Relaxed structures from a DFT study of an adatom of Ti on free-standing monolayer 2H-MoTe2

They can include metastable forms and reference structures, such as a clean host or a free molecule. Learned potentials proposed many of the starting structures, and made any amorphous part.

A slab (Mo36Te72Ti, charge +2, net moment 2 μB), relaxed in r2SCAN+rVV10:
109
Lattice="21.2375 0 0 -10.6187 18.3922 0 0 0 20" pbc="T T F"
Te 3.548 2.049 7.391
Te 10.619 2.05 7.357
Te 17.69 2.049 7.391
Te 7.08 2.051 7.373
Te 14.158 2.051 7.374
Te -1.779 5.101 7.387
Te 1.779 5.101 7.387
Te 5.316 5.108 7.373
Te 8.852 5.111 7.356
Te 12.386 5.111 7.356
Te 15.922 5.107 7.373
Te -3.544 8.172 7.361
Te 0 8.161 7.372
Te 3.544 8.172 7.361
Te 7.084 8.172 7.358
Te 10.619 8.171 7.356
Te 14.154 8.172 7.358
Te -5.315 11.237 7.36
Te -1.773 11.239 7.359
Te 1.773 11.239 7.359
Te 5.314 11.238 7.36
Te 8.854 11.236 7.373
Te 12.383 11.236 7.373
Te -7.092 14.302 7.387
Te -3.552 14.313 7.372
Te 0 14.31 7.359
Te 3.552 14.313 7.372
Te 7.092 14.302 7.387
Te 10.619 14.296 7.39
Te -5.313 17.384 7.386
Te -1.77 17.377 7.36
Te 1.77 17.377 7.36
Te 5.313 17.384 7.387
Te 0 2.041 7.452
Te -8.852 17.373 7.453
Te 8.852 17.373 7.453
Mo 3.572 0.032 9.212
Mo 7.09 0.006 9.17
Mo 10.619 0.007 9.157
Mo 14.147 0.006 9.171
Mo 17.665 0.033 9.213
Mo 1.813 3.078 9.213
Mo 5.316 3.071 9.184
Mo 8.855 3.073 9.16
Mo 12.383 3.073 9.16
Mo 15.922 3.07 9.185
Mo 19.425 3.078 9.213
Mo 0 6.116 9.179
Mo 3.55 6.139 9.171
Mo 7.088 6.133 9.16
Mo 10.619 6.131 9.156
Mo 14.15 6.132 9.16
Mo 17.687 6.139 9.171
Mo -1.775 9.194 9.158
Mo 1.775 9.194 9.158
Mo 5.315 9.194 9.157
Mo 8.852 9.188 9.16
Mo 12.385 9.188 9.16
Mo 15.923 9.194 9.157
Mo 7.078 12.25 9.17
Mo 14.159 12.249 9.17
Mo -3.546 12.259 9.158
Mo 0 12.263 9.153
Mo 3.545 12.259 9.158
Mo 10.619 12.254 9.184
Mo -5.324 15.336 9.178
Mo -1.77 15.334 9.158
Mo 1.769 15.334 9.158
Mo 5.324 15.336 9.179
Mo 8.861 15.283 9.213
Mo 12.377 15.283 9.213
Mo 0 0.001 9.259
Te 10.619 2.048 10.957
Te 0.001 2.135 10.967
Te 3.584 2.07 11.012
Te 7.104 2.052 10.967
Te 14.133 2.052 10.967
Te 17.655 2.07 11.013
Te 5.329 5.128 10.967
Te 8.856 5.114 10.958
Te 12.381 5.114 10.958
Te 15.909 5.128 10.968
Te -1.793 5.154 10.984
Te 1.793 5.153 10.984
Te -3.547 8.188 10.96
Te 0 8.184 10.957
Te 3.547 8.188 10.96
Te 7.082 8.173 10.957
Te 10.619 8.166 10.958
Te 14.155 8.173 10.957
Te -5.302 11.228 10.96
Te -1.769 11.242 10.951
Te 1.768 11.242 10.951
Te 5.302 11.228 10.96
Te 8.843 11.214 10.967
Te 12.395 11.214 10.967
Te -7.053 14.263 10.984
Te -3.533 14.302 10.956
Te 0 14.304 10.951
Te 3.532 14.302 10.956
Te 7.053 14.264 10.984
Te 10.619 14.254 11.013
Te -8.77 17.326 10.966
Te 8.771 17.325 10.967
Te -5.26 17.37 10.984
Te -1.755 17.371 10.959
Te 1.755 17.371 10.96
Te 5.26 17.369 10.985
Ti 0.001 0.001 12.644

A slab (Mo36Te72Ti, net moment 4 μB), relaxed in r2SCAN+rVV10:
109
Lattice="21.2375 0 0 -10.6187 18.3922 0 0 0 20" pbc="T T F"
Te 3.532 2.041 7.409
Te 7.068 2.042 7.391
Te 10.614 2.041 7.372
Te 14.159 2.04 7.384
Te 17.69 2.044 7.383
Te -1.774 5.114 7.382
Te 1.774 5.104 7.397
Te 5.305 5.1 7.388
Te 8.844 5.103 7.37
Te 12.384 5.104 7.363
Te 15.926 5.105 7.373
Te -3.539 8.179 7.359
Te 0.003 8.172 7.374
Te 3.54 8.176 7.371
Te 7.075 8.168 7.368
Te 10.614 8.168 7.36
Te 14.157 8.17 7.359
Te -5.305 11.237 7.357
Te -1.767 11.243 7.364
Te 1.772 11.243 7.369
Te 5.308 11.24 7.369
Te 8.845 11.236 7.377
Te 12.387 11.235 7.37
Te -7.077 14.298 7.375
Te -3.544 14.312 7.377
Te 0.003 14.309 7.371
Te 3.55 14.312 7.385
Te 7.086 14.307 7.389
Te 10.613 14.287 7.369
Te -5.319 17.378 7.398
Te -1.771 17.371 7.375
Te 1.772 17.37 7.374
Te 5.322 17.377 7.397
Te -0.004 2.045 7.456
Te -8.866 17.371 7.47
Te 8.883 17.386 7.485
Mo 3.575 0.023 9.222
Mo 10.62 -0.001 9.168
Mo 17.659 0.047 9.211
Mo 1.802 3.092 9.22
Mo 5.303 3.065 9.196
Mo 8.851 3.065 9.171
Mo 12.381 3.067 9.165
Mo 15.928 3.069 9.181
Mo 19.407 3.095 9.193
Mo -3.549 6.15 9.163
Mo 0 6.138 9.182
Mo 3.544 6.146 9.177
Mo 7.081 6.13 9.169
Mo 10.617 6.128 9.159
Mo 14.151 6.13 9.157
Mo -5.309 9.196 9.153
Mo -1.771 9.2 9.159
Mo 1.771 9.201 9.165
Mo 5.309 9.197 9.164
Mo 8.848 9.184 9.16
Mo 12.386 9.185 9.155
Mo -7.066 12.246 9.16
Mo -3.539 12.258 9.16
Mo 0.001 12.264 9.162
Mo 3.541 12.259 9.168
Mo 7.068 12.254 9.172
Mo 10.62 12.254 9.172
Mo 12.376 15.238 9.183
Mo -5.311 15.325 9.182
Mo -1.766 15.327 9.168
Mo 1.768 15.328 9.17
Mo 5.318 15.33 9.189
Mo 8.871 15.252 9.199
Mo -3.53 18.386 9.181
Mo 3.531 18.386 9.178
Mo 0.027 0.047 9.285
Te 14.158 8.173 10.948
Te 7.092 2.043 10.973
Te 10.619 2.043 10.963
Te 14.145 2.048 10.963
Te 3.558 2.058 11.021
Te 17.667 2.072 11.012
Te -0.022 2.199 11.038
Te 5.317 5.123 10.973
Te 8.853 5.111 10.961
Te 12.385 5.111 10.956
Te 15.917 5.126 10.959
Te -1.795 5.154 10.973
Te 1.784 5.158 10.987
Te -3.545 8.189 10.955
Te -0.003 8.192 10.962
Te 3.542 8.191 10.965
Te 7.08 8.174 10.959
Te 10.62 8.168 10.954
Te -5.302 11.228 10.955
Te -1.769 11.241 10.955
Te 1.767 11.243 10.96
Te 5.304 11.233 10.965
Te 8.845 11.221 10.957
Te 12.396 11.219 10.952
Te -7.06 14.262 10.974
Te -3.532 14.295 10.961
Te 0 14.302 10.962
Te 3.534 14.3 10.966
Te 7.068 14.275 10.984
Te 10.624 14.253 11.007
Te -8.766 17.282 11.002
Te 8.797 17.326 10.998
Te -5.271 17.359 10.991
Te -1.757 17.364 10.969
Te 1.762 17.367 10.969
Te 5.282 17.371 10.988
Ti 0.058 0.041 12.643

A slab (Mo36Te72Ti, net moment 2 μB), relaxed in r2SCAN+rVV10:
109
Lattice="21.2375 0 0 -10.6187 18.3922 0 0 0 20" pbc="T T F"
Te 7.094 2.044 7.392
Te 10.629 2.046 7.378
Te 14.165 2.043 7.388
Te 17.7 2.026 7.415
Te 3.574 2.065 7.377
Te -1.766 5.088 7.398
Te 1.783 5.124 7.377
Te 5.318 5.12 7.393
Te 8.859 5.114 7.372
Te 12.396 5.112 7.381
Te 15.937 5.097 7.401
Te -3.541 8.169 7.384
Te -0.003 8.16 7.397
Te 3.541 8.182 7.371
Te 7.086 8.181 7.378
Te 10.625 8.18 7.38
Te 14.16 8.175 7.38
Te -5.315 11.241 7.382
Te -1.777 11.235 7.375
Te 1.762 11.237 7.376
Te 5.301 11.236 7.375
Te 8.852 11.245 7.387
Te 12.383 11.254 7.402
Te -7.095 14.32 7.396
Te -3.553 14.31 7.397
Te -0.006 14.299 7.376
Te 3.532 14.3 7.38
Te 7.066 14.291 7.406
Te 10.605 14.317 7.412
Te 8.796 17.341 7.413
Te -5.286 17.374 7.373
Te -1.76 17.367 7.37
Te 1.763 17.364 7.376
Te 5.289 17.365 7.403
Te 0.034 2.005 7.514
Te -8.867 17.424 7.519
Mo 14.13 -0.001 9.183
Mo 3.675 0.071 9.207
Mo 1.895 3.139 9.208
Mo 5.328 3.074 9.187
Mo 8.868 3.077 9.172
Mo 12.395 3.068 9.176
Mo 15.926 3.05 9.2
Mo 19.426 3.082 9.22
Mo -3.53 6.135 9.188
Mo 0.008 6.11 9.192
Mo 7.099 6.141 9.172
Mo 10.623 6.134 9.172
Mo 14.16 6.136 9.18
Mo 3.537 6.161 9.18
Mo -1.777 9.199 9.177
Mo 1.777 9.198 9.173
Mo 5.306 9.198 9.17
Mo 8.855 9.201 9.176
Mo 12.393 9.195 9.179
Mo 15.926 9.196 9.177
Mo 7.064 12.236 9.182
Mo -7.069 12.27 9.187
Mo -3.541 12.252 9.176
Mo -0.009 12.256 9.171
Mo 3.531 12.257 9.173
Mo 10.604 12.27 9.199
Mo -5.325 15.346 9.191
Mo -1.763 15.332 9.173
Mo 1.762 15.319 9.173
Mo 5.285 15.314 9.194
Mo 8.819 15.3 9.221
Mo 12.381 15.281 9.218
Mo -3.513 18.372 9.179
Mo 0 18.388 9.17
Mo 7.036 18.375 9.221
Mo 10.454 18.305 9.284
Te 0.049 2.103 10.935
Te -8.775 17.389 10.926
Te 7.11 2.045 10.964
Te 10.625 2.044 10.965
Te 14.142 2.041 10.983
Te 17.678 2.038 11.012
Te 3.602 2.08 11.024
Te -1.776 5.128 11
Te 5.327 5.132 10.964
Te 8.859 5.114 10.97
Te 12.389 5.112 10.969
Te 15.926 5.114 10.976
Te 1.8 5.16 11.008
Te -3.542 8.181 10.976
Te 0 8.178 10.964
Te 3.545 8.192 10.976
Te 7.083 8.179 10.965
Te 10.622 8.174 10.969
Te 14.16 8.176 10.975
Te -5.305 11.235 10.976
Te -1.772 11.239 10.973
Te 1.76 11.238 10.967
Te 5.291 11.226 10.973
Te 8.839 11.227 10.983
Te 12.392 11.237 10.973
Te -7.066 14.292 10.999
Te -3.537 14.304 10.962
Te -0.006 14.297 10.968
Te 3.514 14.29 10.978
Te 7.033 14.253 10.989
Te 10.606 14.292 11.014
Te -5.248 17.37 11.01
Te -1.75 17.365 10.976
Te 1.749 17.36 10.973
Te 5.24 17.354 10.992
Te 8.671 17.268 11.109
Ti 0.002 -0.001 12.63

A slab (Mo36Te72Ti, net moment 4 μB), relaxed in r2SCAN+rVV10:
109
Lattice="21.2375 0 0 -10.6187 18.3922 0 0 0 20" pbc="T T F"
Te 0.002 2.045 7.158
Te 3.541 2.046 7.163
Te 7.08 2.042 7.164
Te 10.617 2.042 7.164
Te 14.157 2.046 7.166
Te 17.695 2.045 7.158
Te -1.771 5.118 7.154
Te 1.773 5.109 7.163
Te 5.309 5.109 7.164
Te 8.849 5.109 7.164
Te 12.388 5.108 7.166
Te 15.924 5.108 7.165
Te -3.541 8.173 7.169
Te 0 8.174 7.168
Te 3.539 8.176 7.163
Te 7.079 8.174 7.163
Te 10.618 8.174 7.164
Te 14.158 8.175 7.166
Te -5.31 11.24 7.168
Te -1.771 11.24 7.168
Te 1.768 11.24 7.167
Te 5.307 11.239 7.164
Te 8.848 11.239 7.167
Te 12.389 11.239 7.166
Te -7.081 14.305 7.17
Te -3.54 14.304 7.168
Te -0.001 14.304 7.167
Te 3.54 14.304 7.169
Te 7.08 14.302 7.165
Te 10.616 14.302 7.165
Te -8.842 17.365 7.155
Te -5.31 17.37 7.169
Te -1.77 17.369 7.168
Te 1.769 17.371 7.169
Te 5.299 17.364 7.152
Te 8.848 17.367 7.159
Mo -1.77 3.083 8.945
Mo -10.605 18.384 8.946
Mo 7.06 18.381 8.944
Mo 3.535 0.002 8.96
Mo 7.08 0.001 8.961
Mo 10.617 0.001 8.962
Mo 14.163 0.001 8.96
Mo 1.781 3.073 8.954
Mo 5.313 3.064 8.959
Mo 8.849 3.066 8.959
Mo 12.384 3.063 8.961
Mo 15.918 3.071 8.958
Mo 0 6.126 8.959
Mo 3.54 6.134 8.958
Mo 7.08 6.131 8.958
Mo 10.617 6.131 8.959
Mo 14.157 6.134 8.961
Mo 17.697 6.125 8.96
Mo -1.77 9.197 8.962
Mo 1.771 9.196 8.961
Mo 5.31 9.195 8.959
Mo 8.849 9.194 8.959
Mo 12.387 9.195 8.96
Mo 15.926 9.196 8.962
Mo -3.54 12.261 8.963
Mo -0.001 12.262 8.963
Mo 3.54 12.258 8.961
Mo 7.075 12.258 8.96
Mo 10.621 12.259 8.961
Mo 14.157 12.259 8.962
Mo -5.309 15.326 8.963
Mo -1.771 15.325 8.963
Mo 1.767 15.325 8.962
Mo 5.313 15.33 8.96
Mo 8.849 15.314 8.957
Mo 12.383 15.329 8.961
Te -0.019 2.033 10.748
Te 17.716 2.031 10.745
Te 8.846 17.392 10.745
Te 3.545 2.047 10.755
Te 7.08 2.044 10.755
Te 10.616 2.044 10.756
Te 14.152 2.045 10.756
Te -1.769 5.111 10.761
Te 1.775 5.112 10.755
Te 5.31 5.11 10.752
Te 8.848 5.11 10.754
Te 12.386 5.109 10.753
Te 15.923 5.112 10.757
Te -3.541 8.171 10.754
Te 0.001 8.171 10.753
Te 3.541 8.175 10.755
Te 7.079 8.173 10.754
Te 10.617 8.173 10.755
Te 14.156 8.175 10.756
Te -5.31 11.239 10.757
Te -1.77 11.24 10.758
Te 1.769 11.239 10.756
Te 5.308 11.236 10.756
Te 8.848 11.237 10.753
Te 12.388 11.237 10.757
Te -7.083 14.305 10.754
Te -3.54 14.304 10.758
Te -0.001 14.304 10.758
Te 3.541 14.305 10.753
Te 7.077 14.298 10.756
Te 10.619 14.298 10.758
Te -8.848 17.37 10.761
Te -5.312 17.372 10.754
Te -1.771 17.37 10.756
Te 1.771 17.372 10.754
Te 5.306 17.368 10.763
Ti 19.463 1.02 12.848

A slab (Mo36Te72Ti, net moment 4 μB), relaxed in r2SCAN+rVV10:
109
Lattice="21.2375 0 0 -10.6187 18.3922 0 0 0 20" pbc="T T F"
Te 0.021 2.084 7.243
Te 7.041 14.267 7.229
Te 7.083 2.045 7.268
Te 10.622 2.044 7.268
Te 14.165 2.043 7.279
Te 17.701 2.042 7.266
Te 3.545 2.059 7.274
Te -1.769 5.132 7.252
Te 1.781 5.123 7.268
Te 5.314 5.113 7.271
Te 8.853 5.11 7.268
Te 12.391 5.108 7.269
Te 15.926 5.106 7.271
Te -3.542 8.176 7.265
Te 0.001 8.179 7.266
Te 3.538 8.177 7.263
Te 7.079 8.173 7.263
Te 10.618 8.176 7.267
Te 14.158 8.173 7.266
Te -5.308 11.239 7.268
Te -1.77 11.24 7.264
Te 1.764 11.238 7.262
Te 5.298 11.227 7.265
Te 8.84 11.24 7.271
Te 12.39 11.24 7.264
Te -7.067 14.3 7.26
Te -3.536 14.305 7.266
Te -0.002 14.304 7.264
Te 3.533 14.299 7.274
Te 10.623 14.305 7.285
Te 8.885 17.332 7.311
Te -8.83 17.371 7.263
Te -5.309 17.373 7.278
Te -1.767 17.371 7.27
Te 1.772 17.371 7.269
Te 5.306 17.354 7.253
Mo -1.758 3.099 9.038
Mo 7.052 18.379 9.043
Mo 3.542 0.019 9.066
Mo 7.087 0.005 9.064
Mo 10.623 0.002 9.063
Mo 0.068 0.073 9.053
Mo 1.786 3.097 9.073
Mo 5.319 3.071 9.067
Mo 8.852 3.066 9.063
Mo 12.388 3.065 9.066
Mo 15.928 3.074 9.074
Mo -3.539 6.133 9.061
Mo 0.002 6.136 9.061
Mo 3.544 6.145 9.064
Mo 7.084 6.135 9.062
Mo 10.623 6.132 9.062
Mo 14.159 6.132 9.064
Mo -5.31 9.194 9.06
Mo -1.771 9.196 9.059
Mo 1.77 9.199 9.061
Mo 5.306 9.187 9.06
Mo 8.843 9.193 9.06
Mo 12.391 9.196 9.06
Mo 3.53 12.249 9.061
Mo 10.62 12.244 9.06
Mo -7.076 12.263 9.061
Mo -3.535 12.261 9.06
Mo 0 12.26 9.06
Mo 7.052 12.259 9.063
Mo 8.761 15.211 9.061
Mo -8.807 15.326 9.066
Mo -5.305 15.315 9.064
Mo -1.767 15.324 9.062
Mo 1.762 15.326 9.061
Mo 5.316 15.314 9.063
Mo 3.55 18.38 9.064
Te 17.722 2.033 10.824
Te 3.531 14.298 10.849
Te 10.622 14.292 10.837
Te 8.881 17.346 10.788
Te 7.087 2.045 10.86
Te 10.618 2.043 10.859
Te 14.153 2.037 10.857
Te 0.002 2.082 10.85
Te 3.558 2.056 10.864
Te -1.769 5.124 10.854
Te 1.782 5.139 10.863
Te 5.317 5.117 10.857
Te 8.853 5.112 10.855
Te 12.388 5.111 10.859
Te 15.926 5.123 10.861
Te -3.54 8.178 10.855
Te 0 8.181 10.854
Te 3.539 8.182 10.86
Te 7.079 8.174 10.858
Te 10.618 8.178 10.853
Te 14.157 8.178 10.856
Te -5.307 11.239 10.853
Te -1.77 11.239 10.854
Te 1.763 11.238 10.859
Te 5.296 11.225 10.857
Te 8.841 11.237 10.85
Te 12.39 11.237 10.856
Te -7.065 14.297 10.867
Te -3.534 14.302 10.858
Te -0.002 14.302 10.857
Te 7.033 14.263 10.899
Te -8.832 17.369 10.864
Te -5.307 17.371 10.851
Te -1.766 17.369 10.856
Te 1.772 17.368 10.857
Te 5.315 17.356 10.859
Ti 19.488 0.994 12.771

A slab (Mo36Te72Ti, net moment 6 μB), relaxed in r2SCAN+rVV10:
109
Lattice="21.2375 0 0 -10.6187 18.3922 0 0 0 20" pbc="T T F"
Te 0.013 2.156 7.213
Te -7.003 14.262 7.22
Te 6.998 14.252 7.217
Te 7.07 2.046 7.323
Te 14.159 2.048 7.321
Te 3.529 2.057 7.321
Te 10.613 2.051 7.311
Te 17.699 2.061 7.314
Te 1.784 5.132 7.323
Te 5.312 5.116 7.312
Te 8.846 5.114 7.312
Te 12.383 5.113 7.314
Te 15.917 5.117 7.306
Te -1.775 5.152 7.295
Te -3.54 8.183 7.301
Te 0.003 8.189 7.301
Te 3.537 8.182 7.304
Te 7.076 8.173 7.308
Te 10.614 8.185 7.318
Te 14.154 8.177 7.303
Te -5.302 11.231 7.311
Te -1.766 11.243 7.299
Te 1.763 11.24 7.302
Te 5.297 11.226 7.317
Te 8.835 11.247 7.314
Te 12.396 11.249 7.309
Te -3.525 14.309 7.314
Te -0.002 14.306 7.301
Te 3.521 14.302 7.317
Te -5.315 17.365 7.315
Te -1.772 17.377 7.308
Te 1.762 17.378 7.31
Te 5.293 17.351 7.29
Te 10.617 14.339 7.385
Te -8.876 17.348 7.376
Te 8.886 17.336 7.375
Mo 3.561 0.021 9.109
Mo 10.613 0.009 9.106
Mo 0.013 0.254 9.083
Mo -1.734 3.115 9.081
Mo 1.753 3.088 9.119
Mo 5.299 3.083 9.113
Mo 8.848 3.073 9.108
Mo 12.381 3.068 9.109
Mo 15.918 3.092 9.114
Mo 7.079 6.135 9.109
Mo 10.614 6.135 9.107
Mo 14.155 6.14 9.106
Mo 17.687 6.144 9.099
Mo -0.003 6.156 9.102
Mo 3.554 6.154 9.11
Mo -1.767 9.204 9.098
Mo 1.768 9.203 9.103
Mo 5.304 9.184 9.106
Mo 8.83 9.202 9.106
Mo 12.4 9.204 9.103
Mo 15.928 9.186 9.1
Mo 10.618 12.225 9.105
Mo -7.059 12.281 9.103
Mo -3.526 12.256 9.099
Mo -0.002 12.263 9.099
Mo 3.523 12.252 9.104
Mo 7.052 12.283 9.109
Mo -8.637 15.202 9.106
Mo 8.622 15.177 9.108
Mo -5.317 15.303 9.105
Mo -1.755 15.334 9.102
Mo 1.752 15.332 9.102
Mo 5.317 15.304 9.104
Mo -3.54 18.383 9.108
Mo 3.542 18.382 9.104
Mo 7.025 18.388 9.075
Te 10.623 14.325 10.827
Te -8.884 17.35 10.825
Te 8.887 17.348 10.777
Te 7.075 2.043 10.896
Te 10.612 2.048 10.904
Te 14.149 2.042 10.896
Te 17.719 2.048 10.85
Te 3.541 2.05 10.906
Te -1.778 5.145 10.89
Te 5.313 5.12 10.91
Te 8.848 5.114 10.904
Te 12.384 5.116 10.9
Te 15.919 5.133 10.905
Te 1.781 5.15 10.896
Te -3.538 8.184 10.895
Te -0.001 8.192 10.899
Te 3.535 8.188 10.907
Te 7.076 8.176 10.906
Te 10.617 8.187 10.892
Te 14.156 8.182 10.901
Te -5.298 11.23 10.889
Te -1.766 11.242 10.898
Te 1.759 11.242 10.901
Te 5.293 11.226 10.895
Te 8.837 11.246 10.899
Te 12.399 11.247 10.897
Te -3.523 14.304 10.889
Te -0.003 14.303 10.901
Te 3.519 14.303 10.889
Te -5.314 17.36 10.899
Te -1.77 17.372 10.902
Te 1.763 17.374 10.898
Te 5.307 17.358 10.897
Te -0.012 2.145 10.97
Te 6.988 14.25 10.999
Te -7 14.259 10.989
Ti 19.436 0.917 12.787

A slab (Mo36Te72Ti, charge +1, net moment 3 μB), relaxed in r2SCAN+rVV10:
109
Lattice="21.2375 0 0 -10.6187 18.3922 0 0 0 20" pbc="T T F"
Te 10.622 2.048 7.345
Te 8.853 5.112 7.343
Te 12.391 5.112 7.348
Te 3.543 8.172 7.346
Te 7.085 8.176 7.345
Te 10.622 8.177 7.347
Te -1.772 11.237 7.348
Te 1.772 11.238 7.344
Te 5.314 11.241 7.345
Te 0 14.307 7.344
Te -1.769 17.374 7.345
Te 1.773 17.374 7.345
Te -0.004 2.031 7.446
Te 3.543 2.046 7.37
Te 7.079 2.047 7.357
Te 14.164 2.05 7.361
Te 17.697 2.047 7.384
Te -1.776 5.103 7.375
Te 1.773 5.103 7.37
Te 5.313 5.106 7.357
Te 15.928 5.107 7.368
Te -3.542 8.173 7.353
Te -0.001 8.162 7.36
Te 14.157 8.175 7.353
Te -5.311 11.238 7.353
Te 8.857 11.243 7.361
Te 12.386 11.244 7.369
Te -7.085 14.303 7.375
Te -3.549 14.31 7.36
Te 3.55 14.312 7.353
Te 7.093 14.308 7.375
Te 10.621 14.304 7.385
Te -8.86 17.373 7.447
Te -5.311 17.377 7.369
Te 5.318 17.381 7.374
Te 8.86 17.377 7.439
Mo 10.62 0.003 9.14
Mo 8.854 3.071 9.143
Mo 12.388 3.072 9.146
Mo 7.087 6.133 9.143
Mo 10.62 6.133 9.143
Mo -5.31 9.196 9.15
Mo -1.772 9.195 9.148
Mo 1.775 9.195 9.143
Mo 5.312 9.196 9.14
Mo 8.853 9.193 9.146
Mo -3.54 12.258 9.148
Mo 0.001 12.262 9.138
Mo 3.542 12.26 9.14
Mo -1.767 15.332 9.143
Mo 1.77 15.33 9.14
Mo 3.576 0.029 9.189
Mo 7.092 0.002 9.153
Mo 14.148 0.004 9.153
Mo 17.676 0.02 9.195
Mo 1.812 3.081 9.19
Mo 5.313 3.067 9.163
Mo 15.926 3.067 9.173
Mo 19.428 3.085 9.199
Mo -3.543 6.142 9.162
Mo 0 6.121 9.167
Mo 3.546 6.138 9.153
Mo 14.153 6.134 9.151
Mo 12.386 9.192 9.151
Mo -7.07 12.255 9.162
Mo 7.077 12.251 9.153
Mo 10.617 12.261 9.174
Mo -5.316 15.332 9.166
Mo 5.313 15.33 9.163
Mo 8.856 15.299 9.198
Mo 12.388 15.283 9.199
Mo 10.607 18.384 9.256
Te 7.098 2.049 10.946
Te 10.619 2.045 10.938
Te 5.324 5.122 10.945
Te 8.854 5.112 10.939
Te 12.383 5.112 10.944
Te 0.004 8.184 10.943
Te 3.547 8.186 10.942
Te 7.081 8.174 10.938
Te 10.617 8.17 10.944
Te 14.157 8.175 10.946
Te -1.764 11.242 10.94
Te 1.77 11.241 10.935
Te 5.301 11.232 10.941
Te -3.528 14.302 10.943
Te 0.002 14.304 10.935
Te 3.53 14.3 10.941
Te -1.755 17.371 10.943
Te 1.759 17.368 10.941
Te 14.14 2.047 10.952
Te 0.011 2.126 10.96
Te 3.573 2.062 10.989
Te 17.668 2.06 10.995
Te -1.787 5.147 10.975
Te 1.791 5.145 10.967
Te 15.916 5.123 10.955
Te -3.542 8.188 10.951
Te -5.298 11.231 10.951
Te 8.842 11.223 10.953
Te 12.395 11.224 10.955
Te -7.051 14.272 10.975
Te 7.055 14.27 10.964
Te 10.619 14.272 10.996
Te -8.77 17.339 10.959
Te 8.736 17.305 11.037
Te -5.265 17.372 10.966
Te 5.267 17.367 10.965
Ti 0.032 0.015 12.657

A slab (Mo36Te72Ti, charge +1, net moment 3 μB), relaxed in r2SCAN+rVV10:
109
Lattice="21.2375 0 0 -10.6187 18.3922 0 0 0 20" pbc="T T F"
Te 7.083 2.047 7.243
Te 10.619 2.047 7.248
Te 0.015 2.057 7.24
Te 3.544 2.053 7.247
Te 17.68 2.056 7.245
Te -1.771 5.132 7.236
Te 5.312 5.113 7.248
Te 8.851 5.112 7.245
Te 3.541 8.176 7.249
Te 7.08 8.174 7.244
Te 10.619 8.173 7.246
Te 5.309 11.237 7.246
Te 8.849 11.236 7.246
Te 12.389 11.235 7.246
Te -7.078 14.3 7.245
Te -3.538 14.303 7.247
Te 0.001 14.304 7.249
Te 3.539 14.302 7.249
Te 7.081 14.297 7.248
Te 10.615 14.297 7.245
Te -8.831 17.361 7.22
Te -5.305 17.373 7.243
Te -1.768 17.371 7.246
Te 1.768 17.374 7.25
Te 5.291 17.362 7.228
Te 8.848 17.353 7.237
Te 14.154 2.053 7.257
Te 1.776 5.113 7.254
Te 12.388 5.112 7.255
Te 15.92 5.111 7.261
Te -3.542 8.174 7.259
Te 0.002 8.176 7.256
Te 14.158 8.174 7.253
Te -5.308 11.236 7.251
Te -1.769 11.238 7.253
Te 1.769 11.239 7.251
Mo 3.536 0.003 9.036
Mo 7.081 0.005 9.04
Mo 10.618 0.005 9.044
Mo 14.163 0.003 9.045
Mo -1.769 3.091 9.017
Mo 5.316 3.067 9.043
Mo 8.849 3.069 9.042
Mo 0 6.126 9.049
Mo 3.543 6.135 9.048
Mo 7.081 6.133 9.042
Mo 10.617 6.133 9.046
Mo 1.774 9.196 9.049
Mo 5.312 9.195 9.043
Mo 8.849 9.194 9.042
Mo 12.386 9.195 9.045
Mo -3.54 12.262 9.046
Mo 0.001 12.262 9.047
Mo 3.542 12.259 9.045
Mo 7.077 12.257 9.043
Mo 10.621 12.257 9.042
Mo 14.156 12.258 9.043
Mo -8.853 15.33 9.035
Mo -5.31 15.328 9.038
Mo -1.769 15.328 9.043
Mo 1.771 15.328 9.043
Mo 5.314 15.33 9.041
Mo -10.595 18.379 9.007
Mo 7.057 18.379 9.012
Mo 1.787 3.075 9.055
Mo 12.383 3.067 9.051
Mo 15.912 3.075 9.064
Mo 14.155 6.136 9.055
Mo 17.698 6.126 9.053
Mo -1.77 9.195 9.051
Mo 15.924 9.196 9.052
Mo 8.85 15.308 9.051
Te -0.011 2.032 10.797
Te 3.559 2.041 10.84
Te 7.085 2.045 10.838
Te 10.611 2.045 10.842
Te 14.139 2.042 10.849
Te 17.714 2.032 10.803
Te -1.768 5.111 10.842
Te 1.781 5.123 10.846
Te 5.317 5.112 10.839
Te 8.848 5.111 10.839
Te 12.38 5.113 10.846
Te -3.541 8.177 10.846
Te 0.003 8.176 10.844
Te 3.546 8.179 10.843
Te 7.081 8.174 10.839
Te 10.616 8.175 10.841
Te 14.152 8.181 10.848
Te -5.31 11.243 10.843
Te -1.77 11.243 10.844
Te 1.771 11.241 10.843
Te 5.309 11.235 10.84
Te 8.85 11.234 10.837
Te 12.39 11.237 10.84
Te -7.08 14.306 10.832
Te -3.541 14.308 10.838
Te 0 14.307 10.839
Te 3.541 14.304 10.836
Te 7.071 14.291 10.84
Te 10.629 14.292 10.838
Te -8.844 17.368 10.827
Te -5.308 17.372 10.831
Te -1.771 17.372 10.837
Te 1.768 17.372 10.837
Te 5.307 17.368 10.834
Te 8.851 17.386 10.794
Te 15.919 5.124 10.853
Ti 19.474 1.017 12.78
